Relaxed structures from a DFT study of Mo(N(CH3)2)4 adsorbed on Mo(110)

They can include metastable forms and reference structures, such as a clean host or a free molecule. Learned potentials proposed many of the starting structures, and made any amorphous part.

A slab (C8H24Mo101N4), relaxed in rev-vdW-DF2 with the first 50 atoms held:
137
Lattice="13.6343 0 0 -4.5448 12.8545 0 0 0 25" pbc="T T F"
Mo 0 0 6
Mo 2.727 0 6
Mo 5.454 0 6
Mo 8.181 0 6
Mo 10.907 0 6
Mo -0.909 2.571 6
Mo 1.818 2.571 6
Mo 4.545 2.571 6
Mo 7.272 2.571 6
Mo 9.998 2.571 6
Mo -1.818 5.142 6
Mo 0.909 5.142 6
Mo 3.636 5.142 6
Mo 6.363 5.142 6
Mo 9.089 5.142 6
Mo -2.727 7.713 6
Mo 0 7.713 6
Mo 2.727 7.713 6
Mo 5.454 7.713 6
Mo 8.181 7.713 6
Mo -3.636 10.284 6
Mo -0.909 10.284 6
Mo 1.818 10.284 6
Mo 4.545 10.284 6
Mo 7.272 10.284 6
Mo 0.909 1.286 8.226
Mo 3.636 1.286 8.226
Mo 6.363 1.286 8.226
Mo 9.089 1.286 8.226
Mo 11.816 1.286 8.226
Mo 0 3.856 8.226
Mo 2.727 3.856 8.226
Mo 5.454 3.856 8.226
Mo 8.181 3.856 8.226
Mo 10.907 3.856 8.226
Mo -0.909 6.427 8.226
Mo 1.818 6.427 8.226
Mo 4.545 6.427 8.226
Mo 7.272 6.427 8.226
Mo 9.999 6.427 8.226
Mo -1.818 8.998 8.226
Mo 0.909 8.998 8.226
Mo 3.636 8.998 8.226
Mo 6.363 8.998 8.226
Mo 9.089 8.998 8.226
Mo -2.727 11.569 8.226
Mo 0 11.569 8.226
Mo 2.727 11.569 8.226
Mo 5.454 11.569 8.226
Mo 8.181 11.569 8.226
Mo 5.454 0 10.446
Mo 10.905 0.005 10.449
Mo 7.271 2.569 10.45
Mo 9.088 5.144 10.45
Mo 2.721 7.714 10.449
Mo 10.905 7.713 10.45
Mo -3.633 10.279 10.45
Mo -0.907 10.285 10.45
Mo 1.82 2.57 10.459
Mo 4.548 2.573 10.454
Mo 9.994 2.574 10.453
Mo 12.724 2.57 10.459
Mo -1.816 5.141 10.456
Mo 0.909 5.143 10.459
Mo 3.639 5.141 10.452
Mo 6.368 5.141 10.45
Mo -0.004 7.716 10.453
Mo 5.436 7.731 10.477
Mo 8.161 7.727 10.468
Mo 1.842 10.272 10.467
Mo 4.572 10.265 10.46
Mo 7.248 10.294 10.477
Mo 3.655 12.836 10.467
Mo -4.544 12.852 10.452
Mo -1.819 12.851 10.454
Mo 4.524 6.387 12.545
Mo 8.21 11.603 12.544
Mo 0.924 1.293 12.595
Mo 3.634 1.287 12.611
Mo 6.347 1.286 12.582
Mo 9.072 1.316 12.576
Mo 11.822 1.319 12.563
Mo 2.724 3.839 12.595
Mo 5.448 3.833 12.594
Mo 8.18 3.849 12.594
Mo 0.004 3.853 12.609
Mo 10.906 3.869 12.6
Mo -0.922 6.424 12.6
Mo 1.787 6.409 12.561
Mo 7.287 6.391 12.584
Mo 10.021 6.411 12.583
Mo -1.812 9.001 12.594
Mo 0.874 9.005 12.577
Mo 9.13 8.996 12.583
Mo -2.708 11.583 12.593
Mo -0.006 11.584 12.582
Mo 2.726 11.569 12.55
Mo 3.638 8.957 12.774
Mo 5.491 11.58 12.775
Mo 6.345 9.011 12.862
H 7.672 6.639 14.786
H 9.03 8.572 14.783
N 6.903 8.623 14.931
N 3.243 8.922 14.961
N 5.375 11.949 14.965
H 8.936 0.972 15.091
H 5.896 6.748 15.139
H 1.137 9.181 15.059
Mo 5.113 9.871 15.064
H 8.324 10.207 15.129
H 4.023 6.946 15.223
H 2.067 10.697 15.184
H 7.497 11.903 15.232
H 3.299 12.425 15.187
C 6.865 7.214 15.339
C 8.215 9.139 15.335
H 11.292 0.641 15.426
H 2.267 7.093 15.4
C 2.068 9.64 15.482
C 4.289 12.789 15.497
C 3.231 7.596 15.615
C 6.612 12.415 15.628
H 7.123 7.058 16.404
H 8.453 8.954 16.399
H 8.881 0.013 16.598
H 1.991 9.555 16.581
H 3.351 7.696 16.71
H 6.555 12.254 16.722
N 5.271 9.748 17.092
H 3.519 10.948 17.255
H 6.989 8.584 17.524
C 4.254 10.433 17.883
C 6.182 9.115 18.027
H 3.705 9.72 18.532
H 4.713 11.187 18.555
H 5.647 8.389 18.673
H 6.639 9.865 18.704

A slab (C8H24Mo101N4), relaxed in rev-vdW-DF2 with the first 50 atoms held:
137
Lattice="13.6343 0 0 -4.5448 12.8545 0 0 0 25" pbc="T T F"
Mo 0 0 6
Mo 2.727 0 6
Mo 5.454 0 6
Mo 8.181 0 6
Mo 10.907 0 6
Mo -0.909 2.571 6
Mo 1.818 2.571 6
Mo 4.545 2.571 6
Mo 7.272 2.571 6
Mo 9.998 2.571 6
Mo -1.818 5.142 6
Mo 0.909 5.142 6
Mo 3.636 5.142 6
Mo 6.363 5.142 6
Mo 9.089 5.142 6
Mo -2.727 7.713 6
Mo 0 7.713 6
Mo 2.727 7.713 6
Mo 5.454 7.713 6
Mo 8.181 7.713 6
Mo -3.636 10.284 6
Mo -0.909 10.284 6
Mo 1.818 10.284 6
Mo 4.545 10.284 6
Mo 7.272 10.284 6
Mo 0.909 1.286 8.226
Mo 3.636 1.286 8.226
Mo 6.363 1.286 8.226
Mo 9.089 1.286 8.226
Mo 11.816 1.286 8.226
Mo 0 3.856 8.226
Mo 2.727 3.856 8.226
Mo 5.454 3.856 8.226
Mo 8.181 3.856 8.226
Mo 10.907 3.856 8.226
Mo -0.909 6.427 8.226
Mo 1.818 6.427 8.226
Mo 4.545 6.427 8.226
Mo 7.272 6.427 8.226
Mo 9.999 6.427 8.226
Mo -1.818 8.998 8.226
Mo 0.909 8.998 8.226
Mo 3.636 8.998 8.226
Mo 6.363 8.998 8.226
Mo 9.089 8.998 8.226
Mo -2.727 11.569 8.226
Mo 0 11.569 8.226
Mo 2.727 11.569 8.226
Mo 5.454 11.569 8.226
Mo 8.181 11.569 8.226
Mo 3.632 5.137 10.447
Mo 7.286 10.304 10.426
Mo 0.005 0.007 10.462
Mo 8.177 0.003 10.451
Mo 10.902 0.002 10.455
Mo 1.817 2.569 10.459
Mo 4.551 2.565 10.452
Mo 7.271 2.582 10.457
Mo 9.996 2.573 10.455
Mo 12.721 2.571 10.46
Mo 0.901 5.146 10.453
Mo 11.813 5.144 10.451
Mo 6.339 5.158 10.467
Mo 9.065 5.159 10.47
Mo -2.723 7.711 10.451
Mo 0.011 7.716 10.457
Mo 2.75 7.696 10.467
Mo 5.453 7.712 10.451
Mo 8.169 7.718 10.462
Mo -3.632 10.279 10.455
Mo -0.906 10.282 10.455
Mo 1.842 10.266 10.47
Mo 4.553 10.274 10.462
Mo -1.816 12.85 10.46
Mo 0.912 12.853 10.451
Mo 2.696 3.813 12.526
Mo 0.9 1.273 12.602
Mo 3.636 1.264 12.596
Mo 6.369 1.276 12.6
Mo 9.086 1.313 12.584
Mo 11.821 1.296 12.604
Mo -0.021 3.849 12.596
Mo 5.476 3.818 12.59
Mo 8.19 3.864 12.587
Mo 10.911 3.852 12.596
Mo -0.92 6.43 12.6
Mo 1.774 6.436 12.591
Mo 10.036 6.422 12.572
Mo -1.79 9.004 12.584
Mo 0.914 9.009 12.587
Mo 6.358 8.99 12.637
Mo 9.094 9.007 12.572
Mo -2.718 11.577 12.604
Mo -0.005 11.572 12.596
Mo 2.709 11.603 12.572
Mo 5.46 11.576 12.573
Mo 8.176 11.563 12.568
Mo 4.51 6.378 12.69
Mo 7.274 6.479 12.798
Mo 3.684 9.018 12.798
H 5.739 4.518 14.807
N 4.299 6.084 14.835
H 2.343 6.921 14.805
Mo 5.572 7.879 14.828
H 8.579 8.565 14.835
H 5.221 10.943 14.832
N 7.59 6.66 14.936
N 3.752 9.378 14.936
H 9.671 7.134 15.078
H 3.509 11.498 15.075
H 4.088 4.019 15.294
H 2.422 5.198 15.292
C 8.679 7.576 15.326
C 4.255 10.71 15.323
H 7.573 10.709 15.293
H 7.374 4.56 15.382
C 4.84 4.826 15.372
C 2.933 6.175 15.371
H 1.844 8.476 15.385
H 8.932 5.257 15.791
C 7.847 5.463 15.775
C 2.539 9.223 15.776
H 1.984 10.178 15.792
N 6.458 9.131 16.098
C 7.284 10.3 16.273
H 5.138 4.91 16.437
H 2.91 6.484 16.435
H 8.684 7.766 16.419
H 4.433 10.778 16.416
H 7.516 5.623 16.82
H 2.801 8.965 16.821
H 8.208 10.064 16.84
H 6.752 11.092 16.84
H 5.411 7.646 17.207
C 6.049 8.548 17.365
H 6.916 8.216 17.971
H 5.45 9.254 17.974

A slab (C8H24Mo101N4), relaxed in rev-vdW-DF2 with the first 50 atoms held:
137
Lattice="13.6343 0 0 -4.5448 12.8545 0 0 0 25" pbc="T T F"
Mo 0 0 6
Mo 2.727 0 6
Mo 5.454 0 6
Mo 8.181 0 6
Mo 10.907 0 6
Mo -0.909 2.571 6
Mo 1.818 2.571 6
Mo 4.545 2.571 6
Mo 7.272 2.571 6
Mo 9.998 2.571 6
Mo -1.818 5.142 6
Mo 0.909 5.142 6
Mo 3.636 5.142 6
Mo 6.363 5.142 6
Mo 9.089 5.142 6
Mo -2.727 7.713 6
Mo 0 7.713 6
Mo 2.727 7.713 6
Mo 5.454 7.713 6
Mo 8.181 7.713 6
Mo -3.636 10.284 6
Mo -0.909 10.284 6
Mo 1.818 10.284 6
Mo 4.545 10.284 6
Mo 7.272 10.284 6
Mo 0.909 1.286 8.226
Mo 3.636 1.286 8.226
Mo 6.363 1.286 8.226
Mo 9.089 1.286 8.226
Mo 11.816 1.286 8.226
Mo 0 3.856 8.226
Mo 2.727 3.856 8.226
Mo 5.454 3.856 8.226
Mo 8.181 3.856 8.226
Mo 10.907 3.856 8.226
Mo -0.909 6.427 8.226
Mo 1.818 6.427 8.226
Mo 4.545 6.427 8.226
Mo 7.272 6.427 8.226
Mo 9.999 6.427 8.226
Mo -1.818 8.998 8.226
Mo 0.909 8.998 8.226
Mo 3.636 8.998 8.226
Mo 6.363 8.998 8.226
Mo 9.089 8.998 8.226
Mo -2.727 11.569 8.226
Mo 0 11.569 8.226
Mo 2.727 11.569 8.226
Mo 5.454 11.569 8.226
Mo 8.181 11.569 8.226
Mo 4.547 2.563 10.448
Mo -1.808 5.137 10.449
Mo -0.006 7.717 10.448
Mo 1.811 10.286 10.446
Mo 4.533 10.292 10.447
Mo 7.262 10.265 10.442
Mo -4.531 12.847 10.44
Mo 0.912 12.852 10.445
Mo 2.694 0.017 10.48
Mo 8.186 0.002 10.45
Mo -0.894 2.557 10.48
Mo 1.811 2.6 10.455
Mo 7.279 2.566 10.451
Mo 10.011 2.564 10.455
Mo 0.898 5.149 10.451
Mo 6.375 5.135 10.46
Mo 9.1 5.137 10.45
Mo 3.646 5.15 10.455
Mo -2.725 7.721 10.453
Mo 2.72 7.718 10.456
Mo 5.447 7.703 10.461
Mo 8.195 7.704 10.45
Mo -0.933 10.301 10.466
Mo 9.97 10.305 10.482
Mo 6.389 12.836 10.481
Mo 2.762 3.865 12.544
Mo 6.326 8.959 12.509
Mo 11.818 1.244 12.63
Mo 3.675 1.273 12.552
Mo 6.389 1.288 12.595
Mo 9.091 1.292 12.595
Mo 8.183 3.848 12.604
Mo 10.918 3.843 12.579
Mo 5.483 3.862 12.585
Mo -0.896 6.437 12.592
Mo 4.551 6.43 12.593
Mo 7.28 6.399 12.584
Mo 10.016 6.397 12.592
Mo 1.815 6.474 12.573
Mo 9.127 8.941 12.588
Mo -1.802 9 12.573
Mo 0.91 9.009 12.601
Mo 3.613 8.997 12.59
Mo 0.024 11.562 12.57
Mo 2.709 11.572 12.604
Mo 5.386 11.575 12.589
Mo 0.009 3.889 12.67
Mo 0.855 1.339 12.788
Mo 8.156 11.51 12.763
Mo -2.713 11.665 12.808
N 0.78 3.026 14.505
H 2.957 3.205 14.545
H 9.32 9.309 14.785
N 7.905 10.917 14.856
Mo 9.143 12.65 14.872
H 2.782 0.981 15.027
N -2.484 11.838 14.995
H 12.376 3.113 15.113
C 2.033 3.454 15.14
H 6.084 12.006 15.084
H 7.623 8.834 15.175
H 5.923 10.219 15.167
C 8.393 9.616 15.321
H -2.617 9.726 15.31
H 2.023 4.532 15.383
C 6.562 11.081 15.447
H 10.782 1.553 15.46
C -0.266 3.406 15.477
H -0.541 12.597 15.457
C 2.938 0.029 15.559
H -0.256 4.504 15.626
H -1.096 10.468 15.816
C -2.19 10.618 15.778
H 2.211 2.896 16.083
N 12.542 0.684 16.22
C 11.246 1.293 16.425
H 8.662 9.627 16.398
H -0.085 2.925 16.456
H 2.734 0.192 16.639
H 6.604 11.121 16.554
H -2.562 10.699 16.82
H 10.563 0.608 16.966
H 11.328 2.214 17.034
H -4.08 12.565 17.294
C 13.161 0.28 17.475
H -0.197 1.154 18.099
H 7.952 12.478 18.072

A slab (C8H24Mo101N4), relaxed in rev-vdW-DF2 with the first 50 atoms held:
137
Lattice="13.6343 0 0 -4.5448 12.8545 0 0 0 25" pbc="T T F"
Mo 0 0 6
Mo 2.727 0 6
Mo 5.454 0 6
Mo 8.181 0 6
Mo 10.907 0 6
Mo -0.909 2.571 6
Mo 1.818 2.571 6
Mo 4.545 2.571 6
Mo 7.272 2.571 6
Mo 9.998 2.571 6
Mo -1.818 5.142 6
Mo 0.909 5.142 6
Mo 3.636 5.142 6
Mo 6.363 5.142 6
Mo 9.089 5.142 6
Mo -2.727 7.713 6
Mo 0 7.713 6
Mo 2.727 7.713 6
Mo 5.454 7.713 6
Mo 8.181 7.713 6
Mo -3.636 10.284 6
Mo -0.909 10.284 6
Mo 1.818 10.284 6
Mo 4.545 10.284 6
Mo 7.272 10.284 6
Mo 0.909 1.286 8.226
Mo 3.636 1.286 8.226
Mo 6.363 1.286 8.226
Mo 9.089 1.286 8.226
Mo 11.816 1.286 8.226
Mo 0 3.856 8.226
Mo 2.727 3.856 8.226
Mo 5.454 3.856 8.226
Mo 8.181 3.856 8.226
Mo 10.907 3.856 8.226
Mo -0.909 6.427 8.226
Mo 1.818 6.427 8.226
Mo 4.545 6.427 8.226
Mo 7.272 6.427 8.226
Mo 9.999 6.427 8.226
Mo -1.818 8.998 8.226
Mo 0.909 8.998 8.226
Mo 3.636 8.998 8.226
Mo 6.363 8.998 8.226
Mo 9.089 8.998 8.226
Mo -2.727 11.569 8.226
Mo 0 11.569 8.226
Mo 2.727 11.569 8.226
Mo 5.454 11.569 8.226
Mo 8.181 11.569 8.226
Mo 0.004 0.006 10.441
Mo 4.555 2.567 10.449
Mo 7.276 2.569 10.449
Mo 0.901 5.152 10.45
Mo -0.004 7.717 10.45
Mo 7.254 10.261 10.426
Mo 2.701 0.025 10.471
Mo 5.441 0 10.456
Mo 8.178 0 10.452
Mo -0.877 2.557 10.469
Mo 1.822 2.58 10.457
Mo 10.024 2.556 10.468
Mo -1.815 5.13 10.456
Mo 3.638 5.146 10.459
Mo 6.369 5.142 10.46
Mo 9.093 5.14 10.454
Mo -2.725 7.71 10.451
Mo 2.725 7.719 10.461
Mo 5.448 7.705 10.462
Mo 8.188 7.712 10.458
Mo -0.932 10.302 10.469
Mo 1.815 10.287 10.454
Mo 4.541 10.29 10.459
Mo 9.996 10.288 10.458
Mo 6.369 12.853 10.461
Mo 2.758 3.902 12.507
Mo 3.687 1.273 12.599
Mo 6.378 1.288 12.599
Mo 9.052 1.297 12.563
Mo 10.893 3.848 12.586
Mo -0.037 3.898 12.604
Mo 5.481 3.863 12.591
Mo 8.18 3.86 12.597
Mo -0.913 6.444 12.598
Mo 4.554 6.441 12.598
Mo 7.271 6.421 12.605
Mo 10.004 6.402 12.588
Mo 1.814 6.455 12.591
Mo -1.803 8.968 12.569
Mo 0.91 8.999 12.596
Mo 3.63 8.994 12.604
Mo 6.364 8.997 12.568
Mo 9.08 8.991 12.582
Mo 0 11.556 12.588
Mo 2.7 11.567 12.585
Mo 5.454 11.563 12.589
Mo 8.194 11.57 12.567
Mo 11.818 1.201 12.808
Mo 0.925 1.31 12.76
Mo -2.798 11.545 12.811
H 3.165 0.933 14.768
H -0.308 3.269 14.753
N 11.536 0.834 14.936
N 1.21 1.778 14.864
N -2.986 11.223 14.949
H 6.316 11.656 14.852
Mo 9.088 12.842 14.862
H 9.55 0.041 15.022
H 8.985 9.875 14.981
H 3.108 2.703 15.122
H 1.358 3.887 15.098
H -3.037 9.095 15.146
C 2.609 1.732 15.309
C 0.644 3.062 15.295
C 6.044 12.629 15.322
C 9.997 9.988 15.424
H -1.087 12.108 15.396
H 11.699 2.896 15.494
C 11.209 1.974 15.819
H 10.121 2.165 15.791
H -1.233 10.4 15.814
C -1.78 11.36 15.793
H 2.729 1.492 16.382
H 0.381 3.097 16.369
H 6.026 12.468 16.415
H 9.894 9.985 16.524
H 7.852 11.128 16.791
H -2.059 11.632 16.829
N 13.625 0.006 16.914
H 11.505 1.755 16.863
H 1.153 1.662 17.533
C 8.301 11.805 17.535
C 0.558 0.843 17.945
H 8.925 11.182 18.211
H 7.475 12.216 18.154
H 1.214 0.259 18.626
H -0.233 1.29 18.585
